Relaxed structures: Pnma Sb2Se3(100) on P42/mnm SnO2(100)

2 cells of Sb2Se3(100) on 6 of SnO2(100), with [010] along [01-2]; the film is strained by +1.5% and −3.1% in the plane and +1.3% along its normal. The learned potential PET-MAD placed the film on the substrate, for up to three pairs of terminations. DFT then relaxed up to 6 Å on each side of the interface, with the rest of the substrate held and the rest of the film rigid, and the same atoms of each slab alone.

The strained slab of Pnma Sb2Se3(100) alone (32 Sb and 48 Se atoms), relaxed in r2SCAN+rVV10:
80
Lattice="6.4097 4.7519 0 -6.4097 9.5039 0 0 0 38.4" pbc="T T F"
Se 2.954 2.468 7.461
Se 6.159 4.844 7.462
Se -0.379 3.775 8.281
Se 2.826 6.152 8.281
Sb -4.072 9.425 8.34
Sb -0.866 11.801 8.34
Sb 1.966 3.982 9.548
Sb 5.17 6.359 9.549
Se -1.274 8.95 9.504
Se 1.931 11.326 9.505
Sb -1.659 5.95 10.472
Sb 1.545 8.326 10.472
Se -4.662 10.206 10.714
Se -1.457 12.581 10.714
Se -2.372 3.6 11.584
Se 0.833 5.976 11.584
Sb -1.956 9.846 11.836
Sb 1.25 12.22 11.838
Se -2.47 7.185 12.66
Se 0.735 9.561 12.66
Se 2.317 3.631 13.596
Se 5.521 6.007 13.596
Sb -0.331 3.879 14.396
Sb 2.874 6.255 14.396
Se -4.042 9.534 14.587
Se -0.838 11.91 14.587
Se 0.164 6.647 15.522
Se 3.369 9.023 15.522
Sb -3.256 11.813 15.775
Sb -0.051 14.189 15.775
Sb -2.698 7.368 16.509
Sb 0.507 9.744 16.509
Se 0.301 3.01 16.769
Se 3.506 5.386 16.769
Se -1.902 9.625 17.713
Se 1.303 12.001 17.713
Sb 0.793 5.79 17.904
Sb 3.998 8.166 17.904
Se -1.856 6.037 18.691
Se 1.349 8.413 18.691
Se 2.951 2.469 19.668
Se 6.156 4.845 19.668
Sb -4.014 9.356 20.474
Sb -0.809 11.732 20.474
Se -0.307 3.7 20.661
Se 2.897 6.076 20.661
Se -1.304 8.96 21.598
Se 1.901 11.336 21.598
Sb 2.114 3.796 21.844
Sb 5.319 6.172 21.844
Sb -1.649 5.867 22.59
Sb 1.556 8.243 22.59
Se -4.648 10.225 22.849
Se -1.443 12.601 22.849
Se 0.762 5.98 23.784
Se 3.966 8.356 23.784
Sb -1.929 9.826 23.975
Sb 1.276 12.202 23.975
Se -2.491 7.198 24.77
Se 0.714 9.574 24.77
Se 2.317 3.631 25.745
Se 5.521 6.007 25.745
Sb -0.345 3.914 26.58
Sb 2.86 6.29 26.58
Se -3.986 9.518 26.809
Se -0.782 11.894 26.809
Se 0.137 6.632 27.703
Se 3.342 9.008 27.703
Sb 3.147 2.376 27.922
Sb 6.352 4.752 27.922
Se 0.326 2.98 28.9
Se 3.531 5.356 28.9
Sb -2.838 7.534 28.881
Sb 0.367 9.91 28.881
Sb 0.737 5.837 30.074
Sb 3.942 8.213 30.074
Se -1.982 9.716 30.132
Se 1.223 12.092 30.132
Se -1.855 6.007 30.965
Se 1.35 8.383 30.965
